Relaxed surfaces of Lu3Bi5O12 (I-43m)

Miller indices refer to the conventional cell with roughly a = 10.8 Å. A slab's termination, or an adsorbate's site, needn't be the most stable one. Unless it was free, the lattice is the bulk crystal's, which may come from another functional.

A (111) slab (40 Bi, 24 Lu and 96 O atoms), relaxed in r2SCAN with the first 71 atoms held:
160
Lattice="15.3842 0 0 7.6921 13.3231 0 0 0 26.7264" pbc="T T F"
O 6.079 3.509 11.095
O 9.306 3.509 11.095
O 7.692 6.304 11.095
O 13.771 3.389 11.266
O 16.998 3.389 11.266
O 9.82 10.231 11.266
O 20.948 10.231 11.266
O 11.434 13.026 11.266
O 19.335 13.026 11.266
Bi 2.175 1.256 11.676
Bi 13.209 1.256 11.676
Bi 7.692 10.812 11.676
Bi 15.384 4.668 11.802
Bi 11.734 10.989 11.802
Bi 19.034 10.989 11.802
Lu 5.769 1.11 11.882
Lu 9.615 1.11 11.882
Lu 3.846 4.441 11.882
Lu 11.538 4.441 11.882
Lu 5.769 7.772 11.882
Lu 9.615 7.772 11.882
Bi 7.692 4.441 12.122
Bi 13.209 7.626 12.087
Bi 17.559 7.626 12.087
Bi 15.384 11.394 12.087
O 3.894 2.248 12.268
O 11.49 2.248 12.268
O 7.692 8.826 12.268
O 7.692 1.826 12.747
O 5.428 5.748 12.747
O 9.957 5.748 12.747
O 13.12 5.693 12.826
O 17.649 5.693 12.826
O 11.49 8.516 12.826
O 19.279 8.516 12.826
O 13.754 12.438 12.826
O 17.014 12.438 12.826
O 15.384 4.32 13.901
O 11.434 11.163 13.901
O 19.335 11.163 13.901
O 13.771 7.95 14.235
O 16.998 7.95 14.235
O 15.384 10.745 14.235
O 5.564 1.349 14.406
O 9.82 1.349 14.406
O 3.951 4.144 14.406
O 11.434 4.144 14.406
O 6.079 7.83 14.406
O 9.306 7.83 14.406
Bi 7.692 1.93 14.816
Bi 5.517 5.697 14.816
Bi 9.867 5.697 14.816
Bi 3.65 2.107 14.942
Bi 11.734 2.107 14.942
Bi 7.692 9.109 14.942
Lu 13.461 5.551 15.022
Lu 17.307 5.551 15.022
Lu 11.538 8.882 15.022
Lu 19.23 8.882 15.022
Lu 13.461 12.213 15.022
Lu 17.307 12.213 15.022
Bi 15.384 2.511 15.228
Bi 9.867 12.067 15.228
Bi 20.901 12.067 15.228
Bi 15.384 8.882 15.262
O 11.586 6.689 15.409
O 19.182 6.689 15.409
O 15.384 13.267 15.409
O 15.384 6.267 15.887
O 13.12 10.189 15.887
O 17.649 10.189 15.887
O 13.235 5.056 7.602
Bi 15.142 6.045 7.731
O 15.377 2.273 7.919
O 17.458 5.261 7.884
O 7.644 9.186 7.856
O 21.204 12.27 7.941
O 11.785 2.012 8.026
O 3.665 2.099 7.97
O 17.75 8.159 8.086
O 9.937 12.05 8.134
Bi 15.415 0.108 8.299
O 15.724 10.964 8.302
O 11.569 9.314 8.476
Bi 19.015 6.455 8.558
Bi 11.812 6.445 8.686
O 13.128 11.972 8.68
Bi 14.97 13.06 8.705
Lu 3.658 0.092 8.847
Bi 5.355 3.115 8.842
Lu 13.568 3.215 8.801
Lu 17.187 3.301 8.843
O 13.797 7.469 8.795
Lu 9.471 10.063 8.767
Lu 5.94 10.24 8.814
Bi 10.049 2.974 8.859
Bi 7.613 7.203 8.866
O 19.024 11.01 8.894
Lu 19.536 13.31 8.887
Bi 13.445 9.793 9.024
Bi 17.306 9.846 9.184
O 15.299 4.662 9.277
O 5.605 1.165 9.645
O 11.605 4.241 9.646
O 9.907 1.039 9.675
O 13.632 1.016 9.668
O 1.86 1.117 9.663
O 3.779 4.159 9.712
O 9.319 8.019 9.713
O 5.915 8.123 9.687
O 7.698 11.132 9.665
O 18.99 6.684 10.688
O 11.682 6.677 10.786
O 15.33 13.128 10.75
O 13.708 3.542 15.941
O 17.061 3.541 15.942
O 9.94 10.109 15.934
O 20.837 10.105 15.937
O 11.601 12.981 15.932
O 19.168 12.99 15.935
O 4.061 2.317 16.997
O 11.327 2.326 16.996
O 7.7 8.652 16.999
O 15.383 1.867 17.299
O 9.298 12.399 17.282
O 21.464 12.397 17.289
O 13.251 5.865 17.462
O 17.516 5.866 17.462
O 11.702 8.547 17.457
O 19.065 8.546 17.456
O 13.836 12.239 17.456
O 16.93 12.238 17.456
Bi 7.692 0.228 17.799
Bi 4.043 6.548 17.795
Bi 11.34 6.548 17.795
Bi 15.384 6.277 18.011
Bi 13.12 10.189 18.012
Bi 17.645 10.187 18.012
Lu 11.704 0.049 18.126
Lu 3.68 0.05 18.126
Lu 1.873 3.163 18.129
Lu 13.507 3.164 18.128
Lu 5.893 10.119 18.127
Lu 9.489 10.116 18.126
Bi 15.382 0.006 18.538
Bi 5.332 3.071 18.524
Bi 10.05 3.075 18.521
Bi 7.694 7.175 18.528
O 15.383 4.298 18.617
O 11.407 11.18 18.612
O 19.358 11.179 18.614
O 2.172 1.253 18.913
O 13.21 1.254 18.914
O 7.692 10.82 18.911
O 5.37 1.121 19.118
O 10.01 1.122 19.111
O 3.661 4.086 19.1
O 11.721 4.087 19.103
O 5.982 8.117 19.109
O 9.403 8.118 19.116

A (100) slab (20 Bi, 12 Lu and 48 O atoms), relaxed in r2SCAN with the first 32 atoms held:
80
Lattice="10.8783 0 0 0 10.8783 0 0 0 26.3959" pbc="T T F"
O 6.523 1.153 11.631
O 4.287 4.287 11.563
O 9.726 4.355 11.631
O 1.153 6.523 11.631
O 6.592 6.592 11.563
O 4.355 9.726 11.631
O 3.787 1.505 11.983
O 1.505 3.787 11.983
O 9.374 7.092 11.983
O 7.092 9.374 11.983
O 6.944 3.934 12.131
O 3.934 6.944 12.131
Bi 5.439 5.439 12.842
Bi 8.298 2.581 13.059
Bi 2.581 8.298 13.059
Lu 5.439 0 13.198
Lu 0 5.439 13.198
Bi 2.858 2.858 13.337
Bi 8.02 8.02 13.337
Bi 0 0 13.554
O 1.505 1.505 14.265
O 9.374 9.374 14.265
O 6.944 1.653 14.413
O 9.226 3.934 14.413
O 1.653 6.944 14.413
O 3.934 9.226 14.413
O 4.287 1.084 14.765
O 9.726 1.153 14.833
O 1.084 4.287 14.765
O 9.794 6.592 14.765
O 1.153 9.726 14.833
O 6.592 9.794 14.765
O 9.351 4.311 7.107
O 1.527 6.567 7.107
Bi 8.107 2.845 7.728
Bi 2.772 8.033 7.728
Lu 0 5.439 7.917
Bi 5.439 5.439 8.079
O 4.232 4.12 9.124
O 7.057 4.079 9.143
O 3.821 6.8 9.143
O 6.646 6.758 9.124
O 5.458 1.264 9.284
O 9.217 2.178 9.293
O 0.998 4.259 9.327
O 9.88 6.619 9.327
O 1.662 8.701 9.293
O 5.421 9.614 9.284
Bi 3.778 0.146 10.081
Bi 7.1 10.733 10.081
Lu 5.618 2.972 10.536
Lu 2.684 5.204 10.486
Lu 8.194 5.674 10.486
Lu 5.26 7.907 10.536
Bi 0 2.892 10.6
Bi 0 7.986 10.6
Bi 5.439 2.547 15.796
Bi 5.439 8.331 15.796
Lu 8.123 0.235 15.91
Lu 0.179 2.467 15.86
Lu 10.699 8.411 15.86
Lu 2.755 10.643 15.91
Bi 9.218 5.293 16.315
Bi 1.661 5.585 16.315
O 6.437 1.18 17.069
O 3.777 3.262 17.103
O 0.018 4.175 17.112
O 10.86 6.704 17.112
O 7.101 7.617 17.103
O 4.441 9.699 17.069
O 9.671 1.319 17.272
O 1.618 1.361 17.253
O 9.261 9.518 17.253
O 1.207 9.559 17.272
Bi 0 0 18.317
Lu 5.439 0 18.479
Bi 2.667 2.594 18.668
Bi 8.211 8.284 18.668
O 3.912 1.128 19.289
O 6.966 9.751 19.289

A (321) slab (40 Bi, 24 Lu and 96 O atoms), relaxed in r2SCAN with the first 63 atoms held:
160
Lattice="9.4209 0 0 -3.1403 23.4997 0 0 0 27.3015" pbc="T T F"
O 3.924 6.796 11.445
O -2.186 18.637 11.524
Bi -1.364 12.954 11.614
Bi -1.65 16.614 11.907
Bi 4.951 5.036 12.055
Lu 1.57 10.911 12.055
O 5.097 16.828 12.092
O 0.449 16.877 12.134
Lu 4.71 22.66 12.055
O 4.094 11.204 12.171
O -0.626 11.156 12.332
O -2.186 22.816 12.329
O 2.514 22.969 12.259
O 2.514 8.929 12.431
O 5.576 20.637 12.395
O 7.235 8.766 12.471
Bi -1.776 20.617 12.496
Lu 4.71 8.812 12.782
O 4.094 14.373 12.78
Lu 1.57 14.687 12.782
O 5.576 2.565 12.911
Bi 7.645 2.663 12.877
O -0.626 14.357 12.948
Bi 1.776 18.244 13.318
Bi 1.49 1.054 13.435
O 6.729 12.612 13.39
O 3.589 0.725 13.548
O 8.237 0.787 13.527
O 1.957 12.6 13.454
Bi 7.645 6.934 13.699
Bi 4.63 12.546 13.732
O 3.924 18.734 13.743
O 5.576 7.012 13.767
O 3.924 4.684 13.885
O 2.514 16.388 13.867
O -2.186 16.525 13.964
Bi 1.776 22.516 14.14
Lu 7.851 10.491 14.236
Lu 4.71 16.366 14.236
O 5.655 10.129 14.31
O 0.954 10.245 14.432
O 3.924 21.903 14.353
Bi 1.776 4.561 14.521
Bi 1.49 8.221 14.814
Lu 4.71 2.518 14.963
O 8.237 8.435 14.999
O 3.589 8.484 15.042
Lu -1.57 14.268 14.963
Bi 4.951 20.143 14.963
O 7.235 2.811 15.078
O 2.514 2.763 15.239
O 0.954 14.424 15.236
O 5.655 14.576 15.166
O 5.655 0.536 15.339
O -0.705 12.244 15.302
O 0.954 0.373 15.378
Bi 1.364 12.224 15.404
Lu 7.851 0.42 15.689
O 7.235 5.98 15.688
Lu 4.71 6.295 15.689
O 5.576 17.672 15.818
Bi -1.776 17.77 15.785
O 2.514 5.964 15.855
O 6.319 16.195 7.256
Bi 4.295 0.037 7.633
Bi 4.905 17.666 7.814
O -0.478 14.112 7.959
O 0.446 11.067 8.143
O 6.544 20.127 8.133
O 2.667 3.2 8.292
O 5.175 5.719 8.323
Bi 4.876 21.319 8.252
Bi 7.25 5.694 8.37
O 3.891 9.467 8.41
O 2.292 21.992 8.427
O -0.54 22.895 8.439
Bi 1.114 12.951 8.704
Lu 4.645 3.564 8.79
Lu 1.727 9.528 8.774
Bi -1.943 15.334 8.765
O 3.434 16.748 9.012
O 5.044 1.433 9.093
Bi 7.648 1.442 9.074
O 6.982 3.709 9.071
O 0.747 19.162 9.177
O -0.653 16.934 9.258
O 2.329 7.444 9.366
Lu 4.48 7.603 9.37
Lu -1.539 19.078 9.392
O 0.283 1.595 9.516
O 5.917 17.878 9.577
O 3.887 20.113 9.689
O 7.002 7.222 9.789
O 5.415 22.642 9.838
Bi 4.516 11.014 9.95
Lu 1.476 17.178 9.978
Bi 1.732 3.047 10.112
O 2.455 10.99 10.069
Bi 1.786 20.69 10.091
Lu -1.794 23.116 10.073
Bi 7.72 9.253 10.545
O -1.218 20.982 10.526
O 0.447 8.942 10.566
O 5.235 9.179 10.675
O 2.6 1.249 10.839
O 4.005 3.637 10.756
O 0.684 12.924 10.795
Bi 4.352 15.311 10.781
O 2.292 15.332 10.865
O 7.11 1.276 11.026
O 2.536 18.548 11.346
Bi 1.71 7.279 11.368
Lu 4.788 18.822 11.384
Lu 4.718 1.258 11.485
O 0.385 3.959 16.063
O 5.033 4.172 16.327
Bi 4.92 9.766 16.28
O -1.287 15.844 16.309
O 6.987 10.644 16.453
O 3.503 15.815 16.532
O 3.847 19.658 16.642
O 5.502 22.134 16.569
O 5.806 8.002 16.744
Bi 1.355 16.124 16.658
Bi 7.85 4.204 16.789
Bi -1.744 22.078 16.76
O 1.046 8.25 16.862
Lu 1.578 2.006 17.065
Lu 7.98 7.759 17.095
O 3.861 1.611 17.172
Bi 4.869 14.255 17.157
Bi 1.415 19.852 17.303
O 8.76 1.548 17.394
O 7.165 13.53 17.529
Bi -1.155 11.698 17.585
O -0.553 6.002 17.797
Lu 4.38 17.727 17.759
Lu 1.642 5.869 17.913
O -2.616 20.517 17.937
O 2.429 21.697 17.865
O 3.916 6.027 17.983
O 2.247 18.019 18.026
O 1.757 0.037 18.119
O -1.622 17.673 18.066
O 2.185 3.765 18.275
Bi 4.314 4.01 18.32
O 0.555 15.086 18.267
Lu -1.538 15.513 18.335
O 5.641 15.777 18.294
Lu 4.646 21.032 18.311
Bi 4.504 0.135 18.538
O -0.838 9.429 18.486
O 6.205 1.332 18.744
Bi 1.238 9.166 18.794
O 0.011 20.16 18.773
O 5.151 19.049 19.168
Bi 8.173 1.133 19.396
Bi -1.901 19.291 19.406
O 1.452 7.343 19.506
O 4.937 22.639 19.583

A (211) slab (30 Bi, 18 Lu and 72 O atoms), relaxed in r2SCAN with the first 55 atoms held:
120
Lattice="9.4209 0 0 0 15.3842 0 0 0 29.2369" pbc="T T F"
Lu 1.57 1.923 11.916
Lu 1.57 13.461 11.916
O 8.795 2.264 12.057
O 8.716 5.428 12.113
Bi 1.364 5.517 12.061
Bi 1.364 9.867 12.061
O 8.716 9.957 12.113
O 8.795 13.12 12.057
O 4.094 2.128 12.155
O 4.094 13.256 12.155
O 2.435 0 12.632
Bi 4.505 0 12.735
O 7.064 7.692 12.668
Bi 4.63 4.042 12.912
Bi 4.63 11.342 12.912
O 6.729 3.741 13.086
O 1.957 3.798 13.054
O 1.957 11.586 13.054
O 6.729 11.643 13.086
Bi 4.916 7.692 13.317
Bi 8.056 2.175 13.991
Bi 8.056 13.209 13.991
Lu 7.851 5.769 14.136
Lu 7.851 9.615 14.136
O 0.954 6.079 14.194
O 0.954 9.306 14.194
O 0.783 1.614 14.315
O 0.783 13.771 14.315
O 5.655 6.062 14.361
O 5.655 9.322 14.361
O 4.094 3.741 14.949
O 8.795 3.894 14.88
O 8.795 11.49 14.88
O 4.094 11.643 14.949
O 3.589 7.692 15.126
Bi 1.811 0 15.246
Lu 1.57 3.846 15.246
O 8.237 7.692 15.191
Lu 1.57 11.538 15.246
Bi 1.49 7.692 15.473
Lu 4.71 5.769 16.357
Lu 4.71 9.615 16.357
Bi 4.505 2.175 16.502
O 2.514 5.428 16.498
O 2.514 9.957 16.498
Bi 4.505 13.209 16.502
O 2.435 2.264 16.554
O 7.235 5.564 16.596
O 7.235 9.82 16.596
O 2.435 13.12 16.554
O 0.783 0 17.11
O 5.576 7.692 17.073
Bi 7.645 7.692 17.176
Bi 7.771 3.65 17.353
Bi 7.771 11.734 17.353
Bi 7.497 2.175 7.669
Bi 7.497 13.209 7.669
O 5.537 2.55 7.807
O 5.537 12.834 7.807
Bi 1.582 3.678 8.625
O 8.474 3.748 8.58
O 8.474 11.636 8.58
Bi 1.582 11.707 8.625
O 4 0 8.672
Bi 1.951 0 8.75
O 3.218 4.953 8.896
O 3.218 10.432 8.896
O 7.278 1.549 9.701
Lu 4.835 1.815 9.698
O 2.479 1.961 9.675
O 2.479 13.423 9.675
Lu 4.835 13.569 9.698
O 7.278 13.835 9.701
O 6.983 6.074 9.944
O 6.983 9.31 9.944
Bi 4.854 5.666 10.028
Bi 4.854 9.718 10.028
O 5.612 3.804 10.396
O 5.612 11.58 10.396
O 0.866 3.944 10.534
O 0.866 11.44 10.534
O 0.665 0 10.581
Lu 7.882 3.887 10.739
Lu 7.882 11.498 10.739
Bi 8.049 7.692 10.817
O 5.382 0 10.869
Bi 7.922 0 11.041
Bi 8.014 0 17.384
O 5.103 3.927 17.395
O 5.103 11.457 17.395
O 0.45 4.025 17.512
O 0.45 11.36 17.512
O 8.697 1.643 18.414
O 8.697 13.741 18.414
Bi 1.791 5.371 18.518
Bi 1.791 10.013 18.518
O 4.243 1.615 18.567
O 4.243 13.769 18.567
Lu 1.513 1.856 18.737
Lu 1.513 13.528 18.737
O 4.1 6.066 18.82
O 4.1 9.318 18.82
O 6.757 0 19.237
O 2.643 3.722 19.347
O 7.106 3.82 19.343
Bi 5.176 7.692 19.326
O 7.106 11.564 19.343
O 2.643 11.663 19.347
Lu 4.869 3.464 19.546
Lu 4.869 11.92 19.546
O 2.1 0 19.681
Bi 4.728 0 20.119
Lu 7.724 1.78 20.403
Lu 7.724 13.604 20.403
O 0.498 1.954 20.711
O 0.498 13.43 20.711
O 5.627 2.078 20.918
O 5.627 13.307 20.918
Bi 0.909 0 21.601
O 8.192 0 21.583

A (110) slab (40 Bi, 24 Lu and 96 O atoms), relaxed in r2SCAN with the first 56 atoms held:
160
Lattice="9.4209 0 0 -3.1403 17.7641 0 0 0 30.6242" pbc="T T F"
O 2.514 3.189 13.048
O -0.705 7.575 13.048
O 5.655 12.071 13.048
O 2.435 16.457 13.048
Bi 1.776 1.256 13.137
Bi 1.364 7.626 13.137
Bi 4.916 10.138 13.137
Bi 4.505 16.508 13.137
O 7.235 3.092 13.184
O 0.954 11.974 13.184
Lu 4.71 3.331 13.389
Lu 7.851 5.551 13.389
Lu -1.57 12.213 13.389
Lu 1.57 14.433 13.389
O 3.924 0.932 13.699
O 5.655 5.326 13.682
O 0.954 5.493 13.699
O 7.064 9.814 13.699
O -0.626 14.208 13.682
O 4.094 14.375 13.699
Bi 4.951 0 15.312
Bi 7.645 2.511 15.312
O 5.576 2.615 15.312
Bi 1.49 4.214 15.312
O 8.237 4.497 15.312
O 3.589 4.562 15.312
Bi 4.916 6.371 15.312
O 7.064 7.019 15.312
Bi -1.33 8.882 15.312
Bi 1.364 11.394 15.312
O -0.705 11.497 15.312
Bi 4.63 13.096 15.312
O 1.957 13.379 15.312
O 6.729 13.444 15.312
Bi -1.364 15.253 15.312
O 0.783 15.901 15.312
O 3.924 0.932 16.926
O 5.655 5.326 16.942
O 0.954 5.493 16.926
O 7.064 9.814 16.926
O -0.626 14.208 16.942
O 4.094 14.375 16.926
Lu 4.71 3.331 17.235
Lu 7.851 5.551 17.235
Lu -1.57 12.213 17.235
Lu 1.57 14.433 17.235
O 7.235 3.092 17.44
O 0.954 11.974 17.44
Bi 1.776 1.256 17.487
Bi 1.364 7.626 17.487
Bi 4.916 10.138 17.487
Bi 4.505 16.508 17.487
O 2.514 3.189 17.577
O -0.705 7.575 17.577
O 5.655 12.071 17.577
O 2.435 16.457 17.577
Bi 1.808 10.205 7.253
O 1 8.268 7.526
O 5.417 15.663 7.714
Bi -2.134 16.421 7.735
Bi -1.22 8.907 7.779
O 3.925 11.33 7.791
O -0.173 10.741 7.88
Bi 4.991 13.079 7.94
O 0.151 0.074 9.026
O 6.805 10.018 9.011
O 2.334 9.889 9.227
O 3.855 14.191 9.289
O -1.466 15.295 9.337
O 3.81 1.045 9.409
O 0.822 5.731 9.531
Lu 1.689 7.768 9.647
O -0.758 7.968 9.649
Lu 4.545 10.012 9.628
Lu 4.583 16.423 9.613
Bi 4.423 3.123 9.681
Bi 8.179 5.756 9.718
O 3.975 7.787 9.707
Bi -1.703 11.976 9.717
O 2.333 3.312 9.792
O 5.563 12.203 9.829
Bi 1.643 14.583 9.786
O 2.478 16.493 9.787
Lu 1.729 1.294 9.859
Bi 1.436 11.192 11.217
Lu 4.691 0.01 11.342
Bi 7.707 2.371 11.269
O 4.169 4.727 11.259
O 6.842 6.68 11.278
O 7.317 0.233 11.441
Lu 1.555 4.544 11.397
O 5.669 9.317 11.424
O -1.145 10.939 11.438
O 5.149 15.439 11.415
O 0.542 15.463 11.445
O 2.475 0.214 11.511
O 0.445 2.091 11.519
O 5.179 2.199 11.479
O -0.7 4.712 11.498
O 2.164 6.634 11.546
Bi 4.648 6.792 11.497
Lu 7.785 8.82 11.523
O 1.035 9.094 11.523
O 3.6 11.034 11.501
Lu 4.607 13.287 11.531
O -2.027 13.418 11.473
O 2.472 13.67 11.506
Bi -1.578 15.447 11.489
O 2.475 0.214 19.113
O 0.445 2.091 19.105
O 5.179 2.199 19.145
O -0.7 4.712 19.126
O 2.164 6.634 19.078
Bi 4.648 6.792 19.127
Lu 7.785 8.82 19.101
O 1.035 9.094 19.102
O 3.6 11.034 19.123
Lu 4.607 13.287 19.093
O 2.472 13.67 19.119
Bi -1.578 15.447 19.136
O 7.317 0.233 19.183
Lu 1.555 4.544 19.227
O 5.669 9.317 19.2
O -1.145 10.939 19.186
O -2.027 13.418 19.151
O 5.149 15.439 19.209
O 0.542 15.463 19.179
Lu 4.691 0.01 19.282
O 6.842 6.68 19.346
Bi 7.707 2.371 19.355
O 4.169 4.727 19.365
Bi 1.436 11.192 19.407
Lu 1.729 1.294 20.765
O 2.333 3.312 20.833
O 5.563 12.203 20.795
Bi 1.643 14.583 20.838
O 2.478 16.493 20.837
Bi 4.423 3.123 20.943
Bi 8.179 5.756 20.907
O 3.975 7.787 20.917
Bi -1.703 11.976 20.907
Lu 1.689 7.768 20.977
O -0.758 7.968 20.976
Lu 4.545 10.012 20.996
Lu 4.583 16.423 21.011
O 0.822 5.731 21.093
O 3.81 1.045 21.215
O 3.855 14.191 21.335
O -1.466 15.295 21.287
O 2.334 9.889 21.397
O 0.151 0.074 21.599
O 6.805 10.018 21.613
O -0.173 10.741 22.744
Bi 4.991 13.079 22.684
Bi -1.22 8.907 22.846
O 3.925 11.33 22.834
O 5.417 15.663 22.91
Bi -2.134 16.421 22.889
O 1 8.268 23.098
Bi 1.808 10.205 23.372
